Relaxed surfaces of CsNi12LiSb2O18 (P1)

Miller indices refer to the conventional cell with roughly a = 5.2 Å, b = 5.2 Å, c = 16.9 Å, alpha = 87.1°, beta = 87.1°, gamma = 120.0°. A slab's termination, or an adsorbate's site, needn't be the most stable one. Unless it was free, the lattice is the bulk crystal's, which may come from another functional.

A (-122) slab (5 Cs, 5 Li, 60 Ni, 90 O and 10 Sb atoms, net moment 21.1 μB), relaxed in r2SCAN+U with the first 80 atoms held:
170
Lattice="9.0298 0 0 1.5392 17.3398 0 0 0 30.7587" pbc="T T F"
O 5.995 3.48 12.485
O 2.93 3.501 12.583
O 9.168 3.513 12.639
O 3.04 15.931 12.937
O 6.048 15.932 12.939
O 9.061 15.969 12.929
Ni 4.537 4.934 13.09
Ni 7.541 4.889 13.109
Sb 1.529 4.996 13.081
O 4.536 11.266 13.232
O 1.52 11.274 13.265
O 7.574 11.27 13.254
Ni 6.031 0.061 13.446
Ni 9.014 0.062 13.446
Ni 3.008 0.067 13.468
O 3.009 6.065 13.694
O 6.047 6.095 13.723
O 9.073 6.081 13.668
Ni 3.039 12.436 13.845
Sb 9.059 12.319 13.875
Ni 6.049 12.402 13.852
O 1.465 1.327 13.999
O 4.553 1.35 13.996
O 7.527 1.367 14.056
O 1.44 13.84 14.321
O 7.652 13.841 14.319
O 4.548 13.883 14.481
Li 3.014 2.723 14.553
Ni 6.031 2.732 14.55
Ni 9.035 2.737 14.567
Cs 3.039 8.907 14.752
Ni 3.044 15.312 14.894
Ni 6.053 15.31 14.893
Ni 9.065 15.31 14.892
O 1.485 4.134 15.006
O 7.45 4.155 15.103
O 4.658 4.167 15.16
O 4.551 16.622 15.45
O 1.539 16.586 15.46
O 7.56 16.584 15.457
Ni 3.032 5.543 15.629
Ni 9.057 5.588 15.611
Sb 6.049 5.65 15.602
O 3.064 11.924 15.775
O 6.04 11.928 15.786
O 9.056 11.919 15.753
Ni 1.522 0.715 15.967
Ni 4.504 0.715 15.966
Ni 7.528 0.721 15.989
O 1.537 6.749 16.244
O 4.563 6.734 16.189
O 7.529 6.719 16.215
Sb 4.549 12.972 16.395
Ni 1.54 13.056 16.373
Ni 7.559 13.089 16.366
O 5.985 1.98 16.52
O 9.073 2.004 16.517
O 3.017 2.021 16.577
O 3.143 14.494 16.84
O 5.96 14.494 16.842
O 9.068 14.536 17.002
Ni 1.521 3.386 17.071
Ni 4.525 3.391 17.088
Li 7.534 3.377 17.074
Cs 7.559 9.56 17.273
Ni 1.543 15.964 17.413
Ni 4.555 15.964 17.413
Ni 7.564 15.966 17.415
O 6.005 4.788 17.527
O 2.94 4.809 17.624
O 9.178 4.82 17.681
O 3.051 17.238 17.978
O 6.059 17.24 17.981
O 9.071 17.276 17.971
Ni 4.547 6.241 18.132
Sb 1.539 6.304 18.123
Ni 7.552 6.197 18.15
O 1.531 12.582 18.306
O 4.546 12.573 18.273
O 7.585 12.578 18.296
O 4.504 10.507 7.934
O 7.575 10.482 7.869
O 1.535 10.423 7.963
Ni 6.017 11.272 8.682
Ni 3.05 11.398 8.692
Sb 9.053 11.217 8.767
Cs 3.332 8.095 9.113
O 1.416 12.729 9.371
O 7.676 12.738 9.391
O 4.538 12.771 9.546
O 7.529 3.107 10.015
Ni 3.025 14.073 9.973
Ni 6.071 14.058 9.962
Ni 9.062 14.077 9.982
O 4.538 3.012 10.143
O 7.551 15.35 10.487
O 1.541 15.359 10.486
O 4.551 15.378 10.481
Sb 6.046 4.181 10.634
O 9.042 10.632 10.608
O 3.061 10.695 10.619
O 6.023 10.685 10.63
Ni 3.145 4.232 10.693
Ni 8.918 4.244 10.695
O 4.612 5.487 10.994
Ni 3.047 16.721 11.02
Ni 6.054 16.723 11.017
Ni 9.064 16.754 11.02
O 1.521 5.24 11.082
O 7.462 5.466 11.126
Sb 4.543 11.699 11.328
Ni 1.518 11.764 11.301
Ni 7.56 11.804 11.29
O 5.988 0.627 11.512
O 0.066 0.676 11.504
O 2.982 0.714 11.549
Li 7.537 1.894 11.773
O 3.118 13.209 11.844
O 5.967 13.205 11.846
Ni 4.537 1.998 11.984
O 9.062 13.241 11.977
Ni 1.495 1.992 12.113
Cs 7.51 8.354 12.224
Ni 4.548 14.649 12.413
Ni 1.533 14.652 12.409
Ni 7.556 14.655 12.409
Ni 3.016 1.318 18.495
Ni 6.036 1.314 18.479
Ni 9.034 1.314 18.481
O 2.987 7.367 18.813
O 9.11 7.373 18.825
Ni 6.06 13.837 18.825
Ni 3.044 13.864 18.82
O 6.052 7.326 18.905
O 1.488 2.601 18.981
O 4.555 2.636 18.975
O 7.536 2.638 19.025
Sb 9.065 13.537 19.186
O 1.558 15.22 19.332
O 7.556 15.201 19.324
O 4.554 15.174 19.353
Li 3.068 3.936 19.517
Ni 6.06 3.976 19.533
Ni 9.031 3.959 19.551
Cs 3.427 10.113 19.728
O 1.549 5.309 19.891
Ni 3.067 16.581 19.9
Ni 6.048 16.561 19.893
Ni 9.077 16.595 19.88
O 4.588 5.384 20.111
O 7.576 5.392 20.094
O 3.019 0.54 20.425
O 6.032 0.497 20.402
O 9.045 0.534 20.425
Ni 2.998 6.666 20.714
Ni 8.982 6.798 20.723
Sb 5.98 6.871 20.847
Ni 1.536 1.936 20.921
Ni 4.511 1.879 20.885
Ni 7.557 1.897 20.921
O 4.408 7.873 21.301
O 7.593 7.873 21.267
O 6.005 3.081 21.381
O 9.121 3.238 21.467
O 3.019 3.264 21.558
Ni 1.538 4.6 21.785
Ni 4.622 4.412 21.905
Li 7.378 4.393 21.928
O 1.294 6.519 22
O 5.984 5.661 22.381

A (110) slab (4 Cs, 4 Li, 48 Ni, 72 O and 8 Sb atoms, net moment 16 μB), relaxed in r2SCAN+U with the first 56 atoms held:
136
Lattice="9.0314 0 0 0.0263 16.8759 0 0 0 28.3925" pbc="T T F"
O 6.05 15.883 12.133
O 3.081 15.913 12.196
O 9.024 15.889 12.195
O 1.512 3.84 12.433
Ni 6.038 12.209 12.542
Ni 9.045 12.258 12.545
O 4.618 3.858 12.6
O 7.435 3.857 12.598
Sb 3.02 12.147 12.55
Ni 1.511 0.204 12.908
Ni 4.536 0.206 12.932
Ni 7.519 0.206 12.932
Cs 0.015 8.799 12.897
O 4.411 13.548 13.21
Ni 0.008 5.176 13.279
Ni 3.019 5.209 13.274
Sb 6.03 5.296 13.266
O 1.618 13.548 13.273
O 7.58 13.562 13.369
O 6.028 1.545 13.657
O 0.009 1.584 13.652
O 3.018 1.583 13.655
O 4.545 6.239 14.037
O 7.521 6.239 14.024
Ni 0.033 14.875 14.016
Ni 3.031 14.875 14.03
Li 6.057 14.885 14.022
O 1.508 6.241 14.058
O 3.039 11.427 14.342
Ni 1.515 2.76 14.403
Ni 4.525 2.76 14.401
Ni 7.534 2.758 14.403
O 9.019 11.431 14.383
O 6.053 11.453 14.388
O 1.539 16.154 14.723
O 4.513 16.159 14.785
O 7.601 16.184 14.786
O 6.033 4.11 15.023
Sb 7.541 12.418 15.14
Ni 1.527 12.48 15.132
Ni 4.534 12.528 15.135
O 0.107 4.128 15.19
O 2.924 4.127 15.188
Ni 0.025 0.476 15.522
Ni 3.008 0.476 15.521
Ni 6.032 0.474 15.498
Cs 4.535 9.07 15.487
O 8.931 13.819 15.8
Ni 4.528 5.446 15.869
Ni 7.54 5.48 15.864
Sb 1.519 5.566 15.856
O 6.138 13.818 15.863
O 3.069 13.832 15.959
O 1.517 1.816 16.246
O 4.53 1.854 16.242
O 7.538 1.854 16.245
Cs 5.311 11.795 6.601
O 7.535 13.332 8.39
O 3.169 12.488 8.507
Ni 8.939 14.481 9.029
O 0.111 11.022 9.133
O 5.985 11.053 9.13
Ni 2.998 14.269 9.115
Li 6.201 14.513 9.143
O 1.515 15.604 9.551
O 4.468 15.626 9.648
O 7.582 15.772 9.734
Sb 7.577 11.894 9.784
Ni 1.556 12.045 9.89
O 0.019 3.768 10.043
O 3.012 3.763 10.047
Ni 4.525 12.063 9.964
Ni 0.056 16.838 10.403
Ni 3.003 16.777 10.367
Ni 6.021 16.841 10.367
Sb 1.515 4.841 10.717
O 8.996 13.328 10.684
Ni 4.401 4.883 10.791
Ni 7.65 4.869 10.786
O 6.056 13.332 10.773
O 3.021 13.361 10.922
O 1.511 1.191 11.123
O 4.554 1.257 11.129
O 7.491 1.279 11.156
O 6.032 5.778 11.343
O 0.076 6.006 11.389
O 2.938 6.013 11.379
Li 1.475 14.611 11.446
Ni 4.559 14.626 11.45
Ni 7.533 14.609 11.457
Ni 0.007 2.415 11.701
Ni 3.016 2.401 11.688
O 1.541 11.213 11.749
O 7.564 11.247 11.669
Ni 6.018 2.392 11.84
O 4.491 11.185 11.779
Ni 7.574 15.236 16.542
O 0.053 6.489 16.696
O 2.988 6.491 16.683
Ni 4.528 15.213 16.67
O 6.033 6.423 16.761
Ni 9.032 3.033 16.948
Ni 6.032 3.073 16.94
Li 1.545 15.314 16.889
Ni 3.033 3.037 16.954
O 1.589 11.657 17.059
O 4.455 11.653 17.093
O 7.569 11.889 17.095
O 6.087 16.41 17.287
O 3.073 16.524 17.362
O 9.012 16.467 17.358
O 1.506 4.294 17.468
Ni 5.926 12.81 17.626
Ni 0.158 12.876 17.609
O 4.527 4.338 17.71
O 7.534 4.339 17.705
Sb 3.022 12.869 17.685
Cs 8.791 9.152 17.946
Ni 1.517 0.791 18.045
Ni 4.524 0.765 18.008
Ni 7.542 0.766 18.004
O 4.535 13.943 18.347
O 1.552 13.872 18.447
Ni 0.049 5.608 18.539
Ni 3.011 5.691 18.547
O 6.032 1.946 18.693
Sb 6.04 5.865 18.663
O 0.047 2.119 18.818
O 2.996 2.135 18.824
O 7.637 6.711 19.242
Ni 1.529 3.47 19.346
O 4.471 6.703 19.283
Ni 4.598 3.2 19.371
Ni 7.481 3.187 19.365
O 1.519 5.281 19.84
O 6.05 4.33 19.971

A (10-1) slab (3 Cs, 3 Li, 36 Ni, 54 O and 6 Sb atoms, net moment 12 μB), relaxed in r2SCAN+U with the first 37 atoms held:
102
Lattice="5.2085 0 0 1.7603 17.8402 0 0 0 28.9538" pbc="T T F"
Ni 5.228 14.637 12.268
Li 4.333 1.714 12.438
O 2.634 10.829 12.511
O 3.488 15.662 12.638
Ni 6.09 11.723 12.82
O 2.621 2.861 12.936
Ni 1.746 16.886 13.064
Ni 0.874 4.033 13.257
O 4.3 12.889 13.342
O 3.443 0.049 13.482
O 4.341 4.959 13.612
Ni 2.619 14.125 13.685
Ni 1.726 1.216 13.85
O 5.201 10.321 13.922
O 6.092 15.153 14.056
Sb 3.484 11.131 14.206
O 5.123 2.374 14.302
Cs 0.869 7.306 14.429
Ni 4.347 16.367 14.506
Sb 3.476 3.63 14.704
O 1.859 12.413 14.666
O 2.599 17.428 14.833
O 1.769 4.479 15.008
Ni 5.22 13.616 15.099
Ni 4.344 0.705 15.272
O 2.617 9.82 15.311
O 3.484 14.679 15.483
O 2.673 1.912 15.562
Ni 6.086 10.734 15.664
Ni 1.763 15.861 15.909
O 4.293 11.935 15.993
Ni 0.862 3.06 16.101
O 5.263 16.907 16.283
O 4.314 3.974 16.409
Ni 2.615 13.107 16.516
Li 1.72 0.184 16.686
O 5.229 9.3 16.759
O 5.002 12.465 8.227
Li 1.376 3.11 8.443
O 5.845 17.273 8.606
Ni 3.382 13.3 8.701
O 5.148 4.264 8.796
Ni 2.523 0.377 9.029
Ni 3.531 5.387 9.08
O 1.903 6.367 9.193
O 1.715 14.348 9.202
O 0.933 1.554 9.327
Ni 5.279 15.678 9.474
O 2.506 11.821 9.638
Ni 4.423 2.662 9.762
Sb 5.992 12.685 9.841
O 2.56 3.833 9.969
O 3.522 16.676 9.976
Cs 3.341 8.935 10.172
Ni 6.96 17.809 10.191
Sb 0.931 5.176 10.353
O 4.416 13.975 10.423
O 3.473 1.156 10.62
O 4.443 6.063 10.683
Ni 2.601 15.118 10.855
O 5.186 11.386 11.044
Ni 1.756 2.202 11.08
O 6.098 16.198 11.291
O 5.305 3.484 11.365
Ni 3.429 12.284 11.396
Ni 4.361 17.349 11.704
Ni 3.517 4.606 11.843
O 1.678 13.428 11.814
O 0.897 0.609 12.065
O 1.75 5.499 12.085
O 6.097 14.126 16.868
Ni 3.446 10.157 17.048
O 5.239 1.363 17.17
Ni 4.349 15.381 17.252
Ni 3.521 2.491 17.509
O 1.676 11.317 17.569
O 2.604 16.372 17.689
Ni 5.214 12.608 17.846
O 1.768 3.39 17.881
Ni 6.101 17.552 18.073
O 2.547 8.736 18.231
O 3.492 13.585 18.28
Sb 6.034 9.561 18.514
O 2.547 0.782 18.578
Cs 3.512 5.661 18.727
Ni 1.752 14.907 18.804
O 4.406 10.928 18.988
O 5.198 15.906 18.982
Sb 0.947 2.076 19.054
Ni 2.574 12.136 19.24
O 4.446 2.966 19.297
Ni 3.416 16.985 19.473
O 6.029 13.21 19.628
O 5.223 0.42 19.743
O 5.058 8.403 19.689
Ni 3.427 9.355 19.854
Ni 4.387 14.432 19.966
O 1.762 10.502 20.135
Ni 3.544 1.515 20.234
O 2.853 15.354 20.381
Ni 5.389 11.699 20.536
O 1.912 2.351 20.688

A (-121) slab (4 Cs, 4 Li, 48 Ni, 72 O and 8 Sb atoms, net moment 16 μB), relaxed in r2SCAN+U with the first 56 atoms held:
136
Lattice="9.0298 0 0 -2.9809 16.8755 0 0 0 28.394" pbc="T T F"
O 3.04 15.832 12.149
O 0.031 15.87 12.147
O 6.048 15.833 12.152
O 1.485 3.858 12.433
O 7.45 3.864 12.533
Sb 0.029 12.12 12.537
Ni 3.039 12.24 12.525
Ni 6.049 12.206 12.527
O 4.658 3.867 12.59
Ni 1.522 0.334 12.872
Ni 4.504 0.334 12.872
Ni 7.528 0.337 12.895
Cs 3.039 8.615 12.895
Ni 0.027 5.205 13.249
Sb 6.049 5.268 13.249
O -1.378 13.559 13.204
O 1.44 13.558 13.206
Ni 3.032 5.158 13.26
O 4.548 13.576 13.37
O 0.043 1.526 13.609
O 5.985 1.502 13.608
O 3.017 1.534 13.671
O 7.529 6.234 14.015
O 1.537 6.259 14.048
O 4.563 6.253 13.992
Ni 0.035 14.926 13.99
Ni 3.044 14.928 13.992
Ni 6.053 14.926 13.991
O 0.026 11.445 14.334
Ni 1.521 2.81 14.364
Ni 4.525 2.813 14.381
Li 7.534 2.8 14.365
O 3.064 11.446 14.358
O 6.04 11.448 14.368
O -1.47 16.101 14.739
O 1.539 16.103 14.742
O 4.551 16.14 14.737
O 6.005 4.128 15.024
O 2.94 4.134 15.123
Sb 4.549 12.39 15.127
Ni -1.471 12.51 15.116
Ni 1.54 12.476 15.118
O 0.148 4.137 15.181
Ni -0.006 0.604 15.462
Ni 3.018 0.606 15.485
Ni 6.042 0.604 15.463
Cs -1.471 8.885 15.485
Sb 1.539 5.538 15.84
Ni 4.547 5.475 15.839
O 3.143 13.828 15.794
O 5.96 13.828 15.796
Ni 7.552 5.428 15.85
O 0.038 13.846 15.961
O 1.475 1.772 16.198
O 4.563 1.796 16.199
O 7.537 1.803 16.261
O 4.559 13.358 8.42
O 0.031 12.406 8.551
Ni 0.045 14.216 9.047
Ni 3.112 14.491 9.023
Ni 5.995 14.496 9.025
O 2.982 10.984 9.109
O 6.146 10.981 9.147
O -1.436 15.555 9.571
O 1.512 15.564 9.573
Sb 4.549 11.826 9.729
O 4.551 15.741 9.7
Ni 1.521 11.996 9.846
O 3.016 3.836 9.936
Ni -1.439 12.081 9.853
O 0.034 3.719 10.047
Ni 3.016 0.017 10.348
Ni 0.009 0.049 10.386
Ni 6.021 0.042 10.388
Cs 7.26 8.543 10.437
Sb 1.536 4.815 10.702
O 6.044 13.347 10.688
O 3.04 13.35 10.681
Ni 7.665 4.828 10.765
Ni 4.405 4.855 10.774
O 0.019 13.393 10.924
O 1.488 1.163 11.031
O 4.576 1.216 11.032
O 7.5 1.277 11.107
O 0.09 6.045 11.245
O 6.042 5.797 11.294
O 2.955 6.011 11.37
Ni 1.546 14.647 11.441
Ni -1.487 14.655 11.445
Li 3.023 2.376 11.484
Ni 4.546 14.614 11.453
O 4.543 11.263 11.63
Ni 0.034 2.468 11.73
O -1.435 11.197 11.695
O 1.499 11.197 11.709
Ni 6.009 2.448 11.851
O 0.052 6.55 16.537
O 2.999 6.472 16.639
Ni 4.558 15.294 16.556
O 6.079 6.451 16.709
Ni -1.471 15.269 16.693
Ni 1.549 15.259 16.688
Li 3.13 3.004 16.94
Ni -0.009 3.057 16.978
Ni 6.04 3.063 16.961
O -1.4 11.675 17.003
O 1.459 11.668 17.011
O 4.555 11.903 17.048
O 3.092 16.407 17.237
O 0.04 16.458 17.24
O 6.023 16.424 17.263
O 4.619 4.373 17.65
O 7.528 4.353 17.637
Ni 2.924 12.796 17.603
Ni 6.172 12.812 17.608
O 1.387 4.491 17.66
Sb 0.038 12.842 17.676
Ni 1.526 0.845 17.999
Ni 4.511 0.826 17.993
Ni 7.537 0.86 18.042
Ni -0.12 5.723 18.306
O -1.459 13.911 18.353
O 1.537 13.912 18.351
Ni 3.116 5.577 18.476
Sb 6.031 5.796 18.587
O 5.978 1.94 18.681
O 3.03 1.955 18.717
O 0.07 2.054 18.75
O 7.625 6.662 19.244
O 4.51 6.758 19.21
Ni 1.62 3.219 19.311
Li 7.29 3.18 19.357
Ni 4.482 3.282 19.401
O 2.907 4.371 20.047
O 5.992 4.421 20.003
Cs 4.354 5.931 21.894

A (2-11) slab (4 Cs, 4 Li, 48 Ni, 72 O and 8 Sb atoms, net moment 17.3 μB), relaxed in r2SCAN+U with the first 82 atoms held:
136
Lattice="9.0156 0 0 -3.0025 16.8717 0 0 0 31.6549" pbc="T T F"
O 6.013 13.826 12.451
O 1.506 1.84 12.665
O 4.51 1.802 12.67
O 7.514 1.841 12.665
Ni -1.489 15.127 13.041
Li 1.503 15.137 13.03
Ni 4.504 15.128 13.038
Ni 0.003 3.013 13.421
Ni 3.008 3.015 13.419
Ni 6.012 3.015 13.421
O -1.534 11.685 13.409
O 1.512 11.704 13.38
O 4.533 11.687 13.424
O 6.015 16.427 13.727
O -0.032 16.41 13.798
O 3.046 16.409 13.798
O 4.511 4.364 14.044
O 1.409 4.38 14.21
O 7.611 4.381 14.212
Ni -0.003 12.733 14.17
Sb 6.012 12.671 14.182
Ni 3.01 12.78 14.164
Ni 1.491 0.729 14.535
Ni 4.51 0.726 14.511
Ni 7.528 0.729 14.534
Cs 3.002 9.322 14.52
O -1.555 14.061 14.828
O 4.569 14.066 14.829
Ni 3.009 5.698 14.893
Ni 6.012 5.731 14.89
Sb 0.003 5.818 14.881
O 1.505 14.091 15.046
O 0.003 2.067 15.265
O 3.006 2.105 15.26
O 6.015 2.104 15.26
O 1.493 6.758 15.644
Ni -0.003 15.392 15.633
Ni 3.02 15.392 15.636
Li 6.011 15.401 15.625
O 4.504 6.763 15.68
O 7.536 6.759 15.656
Ni 1.504 3.279 16.016
Ni 4.512 3.278 16.016
Ni 7.516 3.279 16.014
O 2.975 11.95 16.004
O 0.026 11.951 16.019
O 6.02 11.968 15.975
O 1.508 16.691 16.322
O -1.461 16.674 16.393
O 4.477 16.675 16.393
O 0.004 4.629 16.639
O 3.104 4.645 16.807
O 5.917 4.645 16.805
Sb 1.505 12.935 16.777
Ni -1.497 13.045 16.759
Ni 4.505 12.997 16.765
Ni 0.003 0.991 17.106
Ni 3.021 0.993 17.129
Ni 6 0.993 17.13
Cs -1.505 9.587 17.115
O 0.062 14.33 17.424
O 2.953 14.326 17.423
Ni 1.505 5.996 17.485
Ni 7.517 5.962 17.488
Sb 4.511 6.082 17.476
O 6.014 14.355 17.641
O 4.511 2.331 17.86
O 1.507 2.369 17.855
O 7.515 2.37 17.855
O 6.001 7.022 18.239
Ni -1.488 15.656 18.231
Li 1.504 15.666 18.22
Ni 4.505 15.657 18.227
O -0.003 7.027 18.275
O 3.028 7.024 18.251
Ni 0.004 3.542 18.611
Ni 3.009 3.544 18.609
Ni 6.013 3.544 18.611
O 0.003 0.084 18.916
O 2.972 0.068 18.987
O 6.05 0.067 18.988
O 4.512 4.893 19.234
Cs 2.858 10.375 6.328
O -1.553 11.772 7.938
O 4.537 11.807 7.931
O 1.515 12.059 7.923
Ni -0.018 12.507 8.895
Ni 3.016 12.563 8.949
Sb 6.018 12.456 8.963
O -1.549 13.725 9.755
O 4.588 13.712 9.769
O 1.508 13.77 9.972
O 6.03 11.504 10.65
Ni -0.008 15.001 10.602
Ni 3.022 15.002 10.615
Li 6.01 15.041 10.581
O 0.024 11.543 10.706
O 2.967 11.533 10.697
O 1.507 16.221 11.21
O -1.452 16.2 11.305
O 4.465 16.203 11.302
Ni 4.514 12.513 11.537
Ni -1.508 12.604 11.53
Sb 1.51 12.457 11.563
Cs -1.487 9.31 11.706
Ni 0.003 0.518 11.972
Ni 3.023 0.519 12.01
Ni 5.996 0.521 12.01
O 0.063 13.792 12.3
O 2.957 13.792 12.298
O 1.421 4.884 19.323
O 7.597 4.881 19.324
Ni 4.511 1.221 19.628
Ni 1.509 1.276 19.638
Ni 7.513 1.275 19.638
Ni 3.03 6.239 20.138
Ni 5.996 6.227 20.141
Sb 0.008 6.32 20.114
O 0.004 2.521 20.378
O 3.009 2.536 20.364
O 6.012 2.533 20.365
O 1.489 7.147 20.989
O 4.517 7.208 21.024
O 7.536 7.152 20.977
Ni 4.512 3.732 21.076
Ni 7.492 3.749 21.08
Ni 1.531 3.752 21.079
O 0.002 4.942 21.68
O 3.109 4.946 21.842
O 5.918 4.945 21.84
Ni 1.517 6.194 22.773
Ni 7.507 6.196 22.768
Sb 4.511 6.368 22.753
O 0.003 6.551 23.759
O 3.01 6.869 23.753
O 6.014 6.868 23.75

A (101) slab (3 Cs, 3 Li, 36 Ni, 54 O and 6 Sb atoms, net moment 12.8 μB), relaxed in r2SCAN+U with the first 38 atoms held:
102
Lattice="5.2085 0 0 1.7422 17.048 0 0 0 29.7123" pbc="T T F"
O 3.452 1.15 12.387
Ni 5.2 0.068 12.632
Cs 0.869 8.431 12.635
O 3.479 15.839 12.847
Ni 5.214 14.763 13.037
O 4.341 5.989 13.096
Ni 0.874 5.01 13.25
O 1.687 13.52 13.356
Ni 3.477 12.249 13.484
O 2.621 3.834 13.556
Li 4.333 2.591 13.695
O 5.229 11.321 13.662
O 0.908 1.421 13.904
Ni 2.616 0.328 14.1
O 6.08 16.139 14.32
O 1.769 6.269 14.546
Ni 2.606 15.026 14.517
Sb 3.476 5.381 14.706
O 4.454 13.767 14.741
O 5.123 4.092 14.983
Sb 6.079 12.427 14.981
O 2.588 11.583 15.138
Ni 1.726 2.863 15.168
O 3.443 1.668 15.431
Ni 5.194 0.589 15.568
O 3.47 16.364 15.809
O 4.314 6.53 16.012
Ni 5.21 15.291 15.999
O 1.68 14.014 16.13
Ni 0.862 5.583 16.2
O 2.673 4.32 16.306
Ni 3.472 12.809 16.442
O 5.213 11.84 16.592
Ni 4.344 3.128 16.656
O 0.839 1.941 16.832
Ni 2.587 0.858 17.077
Cs 3.464 9.222 17.08
O 6.074 16.629 17.292
O 1.959 5.105 8.607
O 6.315 15.074 8.555
Ni 2.675 14.105 8.752
Ni 3.583 4.159 8.944
Cs 3.005 7.795 9.001
O 4.286 12.795 9.005
O 2.398 10.667 9.113
Ni 5.989 11.683 9.108
O 5.221 3.08 9.21
Li 1.868 1.703 9.491
O 3.542 0.706 9.65
Ni 6.829 16.547 9.708
O 4.482 5.535 10.046
Ni 5.203 14.336 10.011
O 3.447 15.372 10.023
Sb 0.959 4.556 10.168
O 1.796 12.997 10.327
Sb 3.4 11.665 10.433
O 2.589 3.297 10.546
O 5.101 10.741 10.588
Ni 4.388 2.066 10.744
O 0.859 0.904 10.991
Ni 4.338 16.826 11.111
O 6.097 15.603 11.435
O 1.76 5.73 11.519
Ni 2.608 14.488 11.597
Ni 3.529 4.796 11.734
O 4.276 13.186 11.744
O 5.321 3.571 11.876
Ni 6.03 12.001 11.966
O 2.587 11.05 12.092
Ni 1.763 2.327 12.216
Ni 2.591 15.493 17.433
O 1.775 6.735 17.606
Ni 3.538 5.802 17.697
O 4.253 14.3 17.768
Li 1.742 3.435 17.911
O 5.258 4.615 17.993
Ni 5.999 13.018 17.955
O 2.569 12.149 18.152
O 3.493 2.198 18.33
Ni 5.2 1.054 18.484
O 3.473 16.939 18.747
Ni 5.186 15.758 18.937
O 4.448 7.041 19.072
O 1.751 14.592 19.166
Sb 0.955 6.176 19.26
O 2.582 4.797 19.445
Ni 4.325 3.626 19.559
Sb 3.355 13.204 19.558
O 5.085 12.378 19.657
Ni 2.563 1.33 19.893
O 0.791 2.358 19.974
O 4.441 0.076 20.183
Ni 2.629 16.032 20.327
O 4.242 14.826 20.46
Ni 3.56 6.24 20.589
O 1.916 7.13 20.617
O 5.283 4.998 20.693
Ni 5.946 13.675 20.799
Ni 1.706 3.812 20.92
O 3.302 2.65 21.149
O 2.377 12.865 21.163
Ni 4.841 1.56 21.315

A (10-1) slab (3 Cs, 3 Li, 36 Ni, 54 O and 6 Sb atoms, net moment 10 μB), relaxed in r2SCAN+U with the first 37 atoms held:
102
Lattice="5.2085 0 0 1.7603 17.8402 0 0 0 29.3236" pbc="T T F"
Li 4.333 1.714 12.438
O 2.634 10.829 12.511
O 3.488 15.662 12.638
Ni 6.09 11.723 12.82
O 2.621 2.861 12.936
Ni 1.746 16.886 13.064
Ni 0.874 4.033 13.257
O 4.3 12.889 13.342
O 3.443 0.049 13.482
O 4.341 4.959 13.612
Ni 2.619 14.125 13.685
Ni 1.726 1.216 13.85
O 5.201 10.321 13.922
O 6.092 15.153 14.056
Sb 3.484 11.131 14.206
O 5.123 2.374 14.302
Cs 0.869 7.306 14.429
Ni 4.347 16.367 14.506
Sb 3.476 3.63 14.704
O 1.859 12.413 14.666
O 2.599 17.428 14.833
O 1.769 4.479 15.008
Ni 5.22 13.616 15.099
Ni 4.344 0.705 15.272
O 2.617 9.82 15.311
O 3.484 14.679 15.483
O 2.673 1.912 15.562
Ni 6.086 10.734 15.664
Ni 1.763 15.861 15.909
O 4.293 11.935 15.993
Ni 0.862 3.06 16.101
O 5.263 16.907 16.283
O 4.314 3.974 16.409
Ni 2.615 13.107 16.516
Li 1.72 0.184 16.686
O 5.229 9.3 16.759
O 6.084 14.132 16.886
O 5.014 12.514 8.207
Li 1.371 3.071 8.454
Ni 3.386 13.318 8.691
O 5.152 4.244 8.767
Ni 2.546 0.297 9.118
Ni 3.53 5.358 9.059
O 1.904 6.333 9.159
O 1.697 14.382 9.192
O 0.878 1.498 9.303
Ni 5.283 15.65 9.53
O 2.515 11.839 9.614
Ni 4.416 2.667 9.742
Sb 5.997 12.684 9.837
O 2.555 3.783 9.93
O 3.515 16.634 9.943
Sb 0.933 5.156 10.332
Cs 3.28 8.883 10.322
Ni 6.964 17.804 10.273
O 4.417 14.01 10.398
O 3.511 1.115 10.569
O 4.441 6.033 10.658
Ni 2.602 15.085 10.872
O 5.176 11.389 11.019
Ni 1.756 2.193 11.07
O 5.313 3.459 11.34
O 6.1 16.208 11.268
Ni 3.425 12.268 11.405
Ni 4.357 17.324 11.738
O 1.663 13.428 11.759
Ni 3.524 4.596 11.852
O 0.911 0.598 12.04
O 1.758 5.484 12.049
Ni 5.22 14.59 12.307
O 5.229 1.366 17.132
Ni 3.44 10.175 17.086
Ni 4.349 15.355 17.287
Ni 3.53 2.498 17.525
O 1.684 11.349 17.525
O 2.598 16.401 17.668
O 1.77 3.391 17.867
Ni 5.224 12.599 17.867
Ni 6.111 17.546 18.082
O 3.503 13.66 18.217
O 2.516 8.757 18.251
Sb 6.01 9.607 18.537
O 2.564 0.801 18.566
Cs 3.511 5.733 18.828
Ni 1.778 14.884 18.793
O 4.412 10.928 18.879
O 5.175 15.866 19.04
Sb 0.965 2.088 19.063
O 4.461 2.975 19.29
Ni 2.623 12.221 19.394
Ni 3.443 16.987 19.459
O 6.039 13.258 19.577
O 5.239 0.434 19.734
O 5.004 8.429 19.675
Ni 3.393 9.432 19.866
Ni 4.417 14.356 20.006
O 1.689 10.536 20.139
Ni 3.562 1.523 20.239
O 2.926 15.373 20.341
Ni 5.304 11.756 20.597
O 1.934 2.371 20.685
O 3.774 12.821 20.886
